Relaxed structures from a DFT study of Al on Ga's site at the threading mixed (a+c) dislocation in GaN (P63mc)

They can include metastable forms and reference structures, such as a clean host or a free molecule. Learned potentials proposed many of the starting structures, and made any amorphous part.

The defect in the dipole's cell (AlGa335N336), relaxed in r2SCAN:
672
Lattice="19.2073 -19.3712 2.4399 18.9034 19.3712 -3.2153 0 0 10.3674" pbc="T T T"
N 16.95 11.997 -1.87
N 21.708 9.215 -1.777
N 20.167 11.985 -1.761
N 23.335 11.995 -1.796
N 15.472 14.845 -1.822
N 18.724 14.769 -1.664
Ga 13.675 10.171 -1.554
N 21.919 14.763 -1.64
Ga 28.04 7.449 -1.509
Ga 26.449 10.163 -1.374
N 20.628 17.535 -1.435
N 17.451 17.572 -1.448
Ga 16.891 10.12 -1.278
Ga 15.333 12.949 -1.324
Ga 24.911 7.425 -1.202
Ga 20.113 10.134 -1.151
Ga 23.298 10.159 -1.182
Ga 24.937 12.915 -1.188
Ga 26.618 4.717 -1.125
Ga 18.546 7.351 -1.141
Ga 21.756 7.388 -1.085
Ga 18.571 12.899 -1.132
Ga 21.772 12.907 -1.093
Ga 17.152 15.699 -1.007
Ga 20.335 4.613 -0.91
Ga 23.511 4.647 -0.935
Ga 20.357 15.671 -0.942
Ga 28.59 2.091 -0.791
Ga 25.461 1.912 -0.689
Ga 19.082 18.451 -0.717
Ga 35.333 0.973 -0.633
Ga 32.202 1.264 -0.618
Ga 19.144 1.822 -0.618
Ga 22.304 1.865 -0.626
Ga 30.311 -0.508 -0.485
N 32.566 4.784 -0.375
Ga 21.063 -0.928 -0.289
Ga 24.224 -0.89 -0.314
Ga 27.362 -0.809 -0.328
N 7.079 4.641 -0.281
Ga 12.851 0.537 -0.126
Ga 34.168 3.786 -0.117
N 10.352 4.576 -0.113
N 8.861 7.398 -0.063
Ga 26.216 -3.633 0.032
Ga 9.882 0.84 0.03
Ga 3.566 0.918 0.048
Ga 6.731 0.911 0.037
N 31.293 -4.403 0.056
N 10.523 10.21 0.1
Ga 29.492 -3.561 0.242
N 12.118 7.326 0.219
Ga 16.794 -3.801 0.319
Ga 5.443 3.695 0.262
Ga 8.653 3.663 0.33
N 29.552 4.798 0.267
Ga 28.022 -6.378 0.363
N 13.715 4.41 0.403
N 27.979 7.47 0.432
N 13.719 10.185 0.42
Ga 7.21 6.47 0.454
Ga 11.926 3.575 0.557
Ga 10.428 6.414 0.639
N 15.327 7.285 0.591
N 26.404 10.183 0.571
N 15.372 12.97 0.645
Ga 31.268 -6.278 0.713
N 12.202 -4.772 0.724
Ga 31.188 4.08 0.714
N 24.89 7.418 0.744
N 16.915 10.124 0.688
Ga 15.399 -6.588 0.834
N 26.593 4.69 0.817
N 18.564 7.331 0.823
N 20.113 10.135 0.807
N 23.276 10.167 0.769
N 18.57 12.917 0.828
N 24.893 12.946 0.761
N 10.641 -7.437 0.882
N 17.129 4.504 0.93
Ga 29.605 6.605 0.883
N 21.759 7.375 0.869
Ga 12.081 9.208 0.865
N 21.748 12.928 0.861
N 33.479 -1.654 0.992
N 23.524 4.621 1.016
Ga 13.672 6.29 1.017
N 17.131 15.727 0.955
N 20.322 15.703 1.014
N 20.363 4.581 1.05
Ga 28.017 9.274 1.059
Ga 13.688 12.063 1.069
N 7.548 -7.387 1.232
Ga 13.846 -4.065 1.185
Ga 33.133 -3.532 1.247
N 28.647 2.009 1.16
Ga 15.273 9.177 1.187
N 19.042 18.493 1.236
Ga 12.275 -6.585 1.333
N 9.224 -4.666 1.264
N 35.355 1.029 1.327
N 32.235 1.342 1.322
N 19.172 1.778 1.341
N 22.337 1.832 1.332
N 25.499 1.872 1.27
Ga 26.501 6.533 1.314
Ga 24.877 9.25 1.339
Ga 16.93 11.983 1.346
N 30.295 -0.529 1.439
N 16.015 1.634 1.356
Ga 28.193 3.837 1.408
Ga 16.951 6.401 1.405
Ga 18.508 9.2 1.402
Ga 23.338 11.993 1.437
Ga 15.448 14.799 1.397
Ga 10.691 -9.24 1.497
N 6.157 -4.607 1.492
Ga 20.189 6.451 1.549
Ga 23.37 6.479 1.52
Ga 21.715 9.226 1.453
Ga 20.155 11.977 1.465
N 11.202 -1.986 1.562
N 24.25 -0.927 1.641
N 27.381 -0.856 1.622
Ga 15.611 3.506 1.592
Ga 18.7 14.745 1.558
Ga 21.9 14.746 1.589
N 8.057 -1.85 1.681
N 14.766 -1.367 1.707
N 17.908 -1.061 1.727
N 21.087 -0.968 1.669
Ga 35.141 -0.855 1.737
Ga 18.812 3.651 1.748
Ga 25.137 3.732 1.685
Ga 9.162 -6.505 1.777
Ga 10.829 -3.824 1.847
N 4.894 -1.833 1.756
N 12.835 0.568 1.804
Ga 21.999 3.697 1.773
N 34.142 3.868 1.816
Ga 17.429 17.534 1.776
Ga 20.601 17.512 1.792
Ga 32.113 -0.579 1.882
N 19.878 -3.752 2.025
N 23.039 -3.713 1.951
N 26.25 -3.674 1.995
N 3.593 0.942 2.003
N 6.756 0.939 1.992
N 9.897 0.881 1.981
Ga 27.159 1.032 1.992
Ga 30.357 1.475 2.027
N 23.069 -14.725 2.123
Ga 7.764 -3.709 2.13
Ga 17.674 0.827 2.108
Ga 20.811 0.908 2.084
Ga 23.974 0.949 2.052
Ga 33.848 2.015 2.126
N 19.899 -14.721 2.191
N 21.626 -6.488 2.193
N 24.82 -6.458 2.177
Ga 4.628 -3.692 2.249
N 29.526 -3.563 2.191
N 5.469 3.72 2.22
N 21.63 -11.98 2.271
N 24.828 -11.968 2.253
N 23.271 -9.224 2.264
N 26.488 -9.196 2.322
N 28.06 -6.396 2.329
N 16.773 -3.885 2.257
Ga 14.656 0.575 2.252
N 8.685 3.699 2.293
N 16.782 -14.655 2.384
N 18.475 -11.968 2.433
N 20.094 -9.246 2.362
N 18.475 -6.539 2.375
Ga 19.56 -1.886 2.444
Ga 22.723 -1.841 2.39
Ga 25.888 -1.791 2.387
Ga 29.056 -1.669 2.361
Ga 12.88 -1.402 2.406
Ga 9.705 -1.005 2.383
Ga 6.519 -0.932 2.448
N 7.233 6.489 2.414
Ga 19.605 -18.452 2.521
Ga 16.395 -2.037 2.535
Ga 3.345 -0.924 2.485
N 11.959 3.596 2.515
N 31.066 3.759 2.529
N 16.937 -9.256 2.62
N 10.463 6.432 2.606
Ga 21.475 -15.685 2.723
N 31.339 -6.285 2.695
Ga 21.497 -4.623 2.694
Ga 24.676 -4.583 2.674
Ga 11.564 1.699 2.714
Ga 2.044 1.846 2.73
Ga 5.212 1.85 2.709
Ga 8.385 1.817 2.723
Ga 18.336 -15.677 2.836
N 15.334 -11.935 2.753
Ga 23.24 -7.37 2.848
N 15.34 -6.561 2.772
Ga 27.939 -4.493 2.805
N 29.544 6.539 2.822
N 12.116 9.2 2.838
Ga 20.062 -12.919 2.942
Ga 23.223 -12.908 2.853
Ga 21.698 -10.153 2.94
Ga 24.876 -10.124 2.913
Ga 26.445 -7.325 2.904
Ga 18.392 -4.684 2.861
Ga 7.099 4.614 2.941
Ga 32.671 4.685 2.872
Ga 28.085 -10.111 3.037
N 13.786 -9.24 3.011
Ga 20.091 -7.41 2.954
N 13.728 -3.782 3.003
N 13.734 6.299 2.995
N 27.968 9.243 3
N 13.713 12.072 3.045
Ga 18.553 -10.162 3.12
Ga 29.681 -7.268 3.139
Ga 10.359 4.532 3.099
Ga 16.939 -12.884 3.178
N 12.202 -11.895 3.201
Ga 16.969 -7.44 3.236
N 33.114 -3.53 3.197
Ga 8.851 7.382 3.154
N 15.304 9.174 3.16
N 12.213 -6.528 3.272
Ga 15.319 -4.722 3.33
Ga 31.351 -4.418 3.348
N 28.096 3.743 3.347
N 26.445 6.488 3.258
N 24.849 9.233 3.286
Ga 10.49 10.198 3.311
N 16.952 11.996 3.313
Ga 15.413 -10.143 3.448
N 10.635 -9.207 3.439
N 16.977 6.38 3.371
Ga 12.079 7.301 3.429
N 18.522 9.196 3.364
N 21.708 9.215 3.407
N 20.167 11.985 3.423
N 23.335 11.995 3.388
N 15.477 14.845 3.367
N 15.54 3.52 3.528
Ga 29.698 4.745 3.512
N 20.178 6.426 3.507
N 23.336 6.447 3.471
N 18.725 14.769 3.521
N 21.92 14.762 3.544
Ga 13.83 -12.802 3.596
N 25.07 3.678 3.632
Ga 13.758 4.42 3.641
Ga 13.675 10.169 3.631
Ga 13.839 -7.445 3.67
N 9.103 -6.464 3.72
N 35.107 -0.815 3.69
N 18.768 3.62 3.706
N 21.947 3.654 3.727
Ga 28.041 7.449 3.675
N 20.629 17.535 3.748
N 17.453 17.571 3.736
N 10.735 -3.74 3.783
N 32.084 -0.565 3.818
Ga 15.294 7.293 3.801
Ga 26.449 10.163 3.81
Ga 12.264 -10.107 3.869
Ga 16.891 10.12 3.906
Ga 15.337 12.949 3.862
Ga 12.35 -4.728 3.97
N 20.756 0.859 4.037
N 23.91 0.894 4.008
N 27.089 0.973 3.953
N 30.291 1.358 3.966
Ga 18.546 7.351 4.043
Ga 24.911 7.425 3.982
Ga 20.113 10.133 4.033
Ga 23.298 10.159 4.002
Ga 24.937 12.915 3.995
Ga 10.707 -7.417 4.126
N 7.699 -3.661 4.077
N 17.625 0.787 4.058
N 33.841 2.094 4.075
Ga 17.084 4.556 4.143
Ga 26.619 4.717 4.059
Ga 21.756 7.388 4.098
Ga 18.571 12.899 4.051
Ga 21.773 12.907 4.091
N 4.577 -3.653 4.201
Ga 33.465 -1.725 4.218
N 14.619 0.548 4.185
Ga 23.511 4.647 4.249
Ga 17.152 15.699 4.178
Ga 20.357 15.671 4.242
N 22.672 -1.892 4.345
N 25.839 -1.848 4.342
N 28.979 -1.761 4.317
N 12.826 -1.328 4.342
N 9.646 -0.953 4.343
Ga 20.336 4.613 4.274
N 19.509 -1.94 4.399
N 3.296 -0.883 4.439
N 6.462 -0.885 4.404
Ga 28.591 2.09 4.393
N 19.629 -18.421 4.477
Ga 7.574 -7.386 4.473
Ga 9.253 -4.692 4.507
N 16.393 -2.115 4.486
Ga 25.463 1.911 4.495
Ga 19.083 18.451 4.466
N 21.448 -4.663 4.647
N 24.65 -4.618 4.634
Ga 35.335 0.976 4.552
Ga 32.203 1.266 4.566
Ga 15.99 1.71 4.579
Ga 19.144 1.822 4.565
Ga 22.305 1.864 4.558
N 21.494 -15.661 4.676
Ga 6.151 -4.623 4.727
Ga 30.314 -0.51 4.697
N 11.501 1.781 4.672
N 1.996 1.888 4.684
N 5.168 1.89 4.664
N 8.345 1.865 4.68
N 18.342 -15.642 4.786
N 23.233 -12.891 4.807
N 23.222 -7.386 4.803
N 18.317 -4.741 4.806
N 27.932 -4.543 4.779
Ga 11.15 -2.073 4.795
N 32.566 4.784 4.808
N 20.056 -12.901 4.891
N 21.684 -10.15 4.891
N 24.882 -10.121 4.871
N 20.047 -7.429 4.901
N 26.451 -7.341 4.868
Ga 8.025 -1.884 4.907
Ga 14.737 -1.285 4.944
Ga 17.888 -0.998 4.949
Ga 21.063 -0.928 4.895
Ga 24.225 -0.89 4.87
Ga 27.367 -0.811 4.856
N 7.079 4.642 4.903
N 28.11 -10.111 5.003
Ga 4.866 -1.855 4.984
N 16.91 -12.861 5.12
N 18.519 -10.161 5.064
N 29.719 -7.285 5.115
Ga 12.851 0.537 5.058
Ga 34.169 3.787 5.066
N 10.352 4.576 5.071
N 8.862 7.399 5.121
Ga 18.093 -17.506 5.24
N 16.902 -7.47 5.179
Ga 23.016 -3.678 5.178
Ga 26.221 -3.632 5.215
Ga 9.882 0.84 5.213
Ga 3.567 0.918 5.232
Ga 6.732 0.911 5.221
N 15.204 -4.813 5.267
N 31.314 -4.389 5.298
Ga 19.866 -3.712 5.258
N 10.525 10.214 5.283
Ga 19.953 -14.756 5.425
Ga 23.105 -14.752 5.352
N 15.358 -10.159 5.389
Ga 21.626 -6.462 5.425
Ga 24.804 -6.431 5.403
Ga 5.444 3.695 5.445
N 12.118 7.327 5.403
N 13.763 -12.843 5.536
Ga 21.661 -11.991 5.504
Ga 24.839 -11.977 5.479
Ga 23.277 -9.214 5.493
Ga 26.475 -9.19 5.544
Ga 28.026 -6.377 5.547
Ga 16.795 -3.801 5.503
Ga 29.502 -3.558 5.452
Ga 8.653 3.664 5.514
N 29.552 4.798 5.451
Ga 16.857 -14.707 5.625
Ga 20.121 -9.238 5.598
N 13.766 -7.479 5.61
Ga 18.497 -6.51 5.616
N 13.715 4.41 5.586
Ga 7.211 6.47 5.637
N 27.979 7.47 5.615
N 13.718 10.189 5.603
Ga 18.527 -11.986 5.672
Ga 11.926 3.575 5.74
N 12.202 -10.136 5.808
Ga 10.428 6.415 5.823
N 15.327 7.287 5.775
N 26.404 10.183 5.754
N 15.372 12.97 5.829
Ga 16.985 -9.267 5.862
Ga 31.274 -6.284 5.919
N 12.202 -4.772 5.908
Ga 31.188 4.079 5.898
N 24.89 7.418 5.928
N 16.914 10.125 5.872
N 24.893 12.946 5.944
Ga 15.4 -11.972 5.994
Ga 15.399 -6.588 6.017
N 26.594 4.689 6.001
N 18.564 7.331 6.006
Ga 12.081 9.21 6.049
N 20.113 10.136 5.99
N 23.276 10.167 5.952
N 18.569 12.917 6.011
N 21.747 12.928 6.045
N 10.641 -7.437 6.065
N 17.129 4.505 6.114
Ga 29.605 6.605 6.067
N 21.759 7.375 6.053
N 17.121 15.726 6.138
N 33.483 -1.659 6.182
N 20.364 4.581 6.234
N 23.524 4.621 6.2
Ga 13.672 6.29 6.2
Ga 28.017 9.274 6.242
N 20.319 15.703 6.198
Ga 13.843 -9.27 6.255
N 28.648 2.007 6.344
Ga 13.685 12.069 6.251
Ga 12.271 -11.933 6.444
N 7.548 -7.387 6.416
N 9.224 -4.666 6.448
Ga 13.846 -4.065 6.369
Ga 33.12 -3.54 6.42
Ga 15.272 9.179 6.371
N 19.039 18.492 6.42
Ga 12.275 -6.585 6.516
N 35.355 1.029 6.511
N 32.235 1.341 6.505
N 16.015 1.634 6.54
N 19.172 1.778 6.525
N 22.337 1.832 6.515
N 25.5 1.871 6.454
Ga 26.501 6.533 6.498
Ga 24.877 9.25 6.523
Ga 16.929 11.984 6.53
N 30.297 -0.535 6.622
Ga 28.193 3.835 6.592
Ga 16.95 6.401 6.589
Ga 18.507 9.201 6.586
Ga 21.714 9.226 6.637
Ga 20.154 11.978 6.649
Ga 23.337 11.993 6.621
Ga 15.428 14.804 6.57
Ga 10.691 -9.24 6.681
N 6.157 -4.608 6.675
N 11.202 -1.986 6.746
Ga 20.189 6.451 6.733
Ga 23.37 6.479 6.704
Ga 18.694 14.745 6.741
N 24.252 -0.927 6.825
N 27.387 -0.861 6.806
Ga 15.611 3.506 6.776
Ga 21.899 14.746 6.773
N 8.057 -1.85 6.864
N 4.894 -1.833 6.939
N 14.766 -1.367 6.89
N 17.908 -1.061 6.911
N 21.088 -0.968 6.852
Ga 35.142 -0.857 6.921
Ga 18.812 3.651 6.932
Ga 25.138 3.731 6.869
Ga 9.162 -6.505 6.96
Ga 10.829 -3.824 7.031
N 12.835 0.568 6.988
Ga 21.999 3.697 6.956
N 34.142 3.868 7
Ga 17.425 17.533 6.96
Ga 20.599 17.512 6.975
N 23.042 -3.713 7.135
Ga 32.116 -0.581 7.064
N 18.044 -17.457 7.194
N 19.879 -3.752 7.209
N 26.257 -3.675 7.178
N 3.593 0.942 7.187
N 6.756 0.939 7.175
N 9.897 0.881 7.165
Ga 23.975 0.949 7.236
Ga 27.16 1.029 7.176
Ga 30.357 1.471 7.21
N 23.069 -14.724 7.306
Ga 7.764 -3.71 7.314
Ga 17.674 0.827 7.292
Ga 20.811 0.908 7.267
Ga 33.848 2.015 7.309
N 19.9 -14.72 7.374
N 24.829 -11.968 7.437
N 23.271 -9.224 7.447
N 21.626 -6.488 7.377
N 24.821 -6.458 7.36
N 16.774 -3.884 7.44
Ga 4.628 -3.692 7.433
N 29.57 -3.58 7.414
Ga 14.656 0.575 7.435
N 5.469 3.719 7.403
N 21.631 -11.979 7.455
N 20.095 -9.246 7.545
N 26.489 -9.195 7.506
N 28.062 -6.397 7.511
Ga 29.064 -1.677 7.55
N 8.685 3.698 7.477
N 16.783 -14.655 7.568
N 18.475 -11.967 7.617
N 18.476 -6.539 7.559
Ga 19.561 -1.886 7.628
Ga 22.724 -1.841 7.574
Ga 25.89 -1.792 7.571
Ga 12.88 -1.402 7.59
Ga 9.705 -1.005 7.567
Ga 6.519 -0.932 7.632
N 7.233 6.488 7.598
Ga 19.607 -18.452 7.705
Ga 16.395 -2.037 7.719
Ga 3.346 -0.925 7.669
N 11.959 3.596 7.699
N 31.066 3.76 7.713
N 16.937 -9.256 7.804
N 10.463 6.431 7.79
Ga 21.475 -15.684 7.906
N 15.334 -11.935 7.937
N 31.338 -6.247 7.903
Ga 21.498 -4.623 7.878
Ga 24.68 -4.583 7.857
Ga 11.564 1.698 7.897
Ga 2.044 1.846 7.914
Ga 5.212 1.85 7.893
Ga 8.385 1.817 7.907
Ga 18.337 -15.676 8.02
Ga 23.224 -12.907 8.037
Ga 23.241 -7.37 8.031
N 15.34 -6.561 7.956
Ga 18.392 -4.684 8.045
Ga 27.945 -4.495 7.989
N 29.544 6.539 8.005
N 12.116 9.2 8.022
Ga 20.063 -12.919 8.125
Ga 21.698 -10.153 8.123
Ga 24.876 -10.124 8.097
Ga 20.091 -7.41 8.137
Ga 26.447 -7.324 8.088
Ga 7.099 4.614 8.124
Ga 32.672 4.685 8.055
Ga 28.087 -10.109 8.221
N 13.786 -9.24 8.195
N 13.728 -3.782 8.187
N 13.734 6.299 8.179
N 27.968 9.243 8.183
N 13.712 12.072 8.226
Ga 18.553 -10.162 8.303
Ga 29.686 -7.263 8.323
Ga 10.359 4.532 8.283
Ga 8.85 7.381 8.337
N 15.304 9.175 8.343
Ga 16.939 -12.884 8.362
N 12.202 -11.895 8.384
Ga 16.969 -7.44 8.42
N 33.059 -3.561 8.374
N 26.445 6.488 8.442
N 12.213 -6.528 8.456
Ga 15.319 -4.722 8.513
Al 31.352 -4.42 8.533
N 28.096 3.743 8.531
N 18.521 9.196 8.548
N 24.849 9.233 8.47
Ga 10.488 10.197 8.494
Ga 15.413 -10.143 8.632
N 10.635 -9.207 8.622
N 16.976 6.38 8.555
Ga 12.079 7.301 8.613
N 15.54 3.52 8.711
Ga 29.698 4.745 8.695
N 20.178 6.426 8.691
N 23.336 6.447 8.655
Ga 13.83 -12.802 8.78
N 25.07 3.678 8.815
Ga 13.758 4.42 8.825
Ga 13.839 -7.445 8.854
N 9.103 -6.464 8.904
N 35.1 -0.82 8.873
N 18.768 3.62 8.89
N 21.947 3.654 8.91
N 10.734 -3.741 8.966
N 32.079 -0.567 9
Ga 15.294 7.293 8.985
Ga 12.264 -10.107 9.052
N 27.088 0.973 9.136
N 30.29 1.358 9.149
Ga 12.35 -4.728 9.153
N 17.624 0.787 9.242
N 20.756 0.859 9.221
N 23.909 0.895 9.191
Ga 10.707 -7.417 9.309
N 7.698 -3.661 9.26
N 33.84 2.093 9.258
Ga 17.084 4.556 9.327
N 4.576 -3.654 9.385
Ga 33.455 -1.735 9.395
N 14.619 0.548 9.369
N 22.67 -1.893 9.528
N 25.836 -1.849 9.525
N 28.973 -1.758 9.501
N 12.826 -1.328 9.526
N 9.646 -0.953 9.527
N 19.509 -1.94 9.583
N 3.295 -0.883 9.623
N 6.462 -0.885 9.588
N 19.629 -18.421 9.661
Ga 7.574 -7.386 9.657
Ga 9.253 -4.692 9.691
N 16.392 -2.115 9.67
N 21.447 -4.663 9.83
N 24.646 -4.618 9.817
Ga 15.99 1.71 9.762
N 5.167 1.89 9.848
N 21.494 -15.661 9.86
Ga 6.15 -4.623 9.911
N 11.501 1.781 9.856
N 1.995 1.887 9.867
N 8.345 1.865 9.864
N 18.342 -15.643 9.97
N 23.233 -12.891 9.991
N 23.221 -7.386 9.986
N 18.316 -4.741 9.99
N 27.916 -4.547 9.958
Ga 11.15 -2.073 9.979
N 20.056 -12.902 10.075
N 21.684 -10.151 10.075
N 24.881 -10.122 10.055
N 20.047 -7.429 10.085
N 26.448 -7.342 10.052
Ga 8.025 -1.884 10.091
Ga 14.737 -1.285 10.127
Ga 17.887 -0.998 10.133
N 18.518 -10.161 10.248
N 28.109 -10.112 10.187
Ga 4.865 -1.855 10.168
N 16.91 -12.861 10.304
N 29.712 -7.291 10.296
Ga 18.093 -17.506 10.424
N 16.902 -7.47 10.363
Ga 19.865 -3.712 10.441
Ga 23.014 -3.679 10.362
Ga 23.105 -14.752 10.535
N 15.203 -4.813 10.451
Ga 19.953 -14.756 10.609
N 15.358 -10.159 10.573
Ga 21.625 -6.462 10.609
Ga 24.802 -6.431 10.586
N 13.763 -12.843 10.72
Ga 21.661 -11.991 10.687
Ga 24.839 -11.977 10.662
Ga 23.277 -9.215 10.677
Ga 26.474 -9.191 10.728
Ga 16.857 -14.707 10.809
Ga 20.121 -9.238 10.782
N 13.766 -7.479 10.794
Ga 18.497 -6.51 10.799
Ga 18.527 -11.986 10.855
N 12.202 -10.136 10.992
Ga 16.985 -9.267 11.045
Ga 15.4 -11.972 11.178
Ga 13.843 -9.27 11.438
Ga 12.271 -11.933 11.627
N 18.043 -17.458 12.378
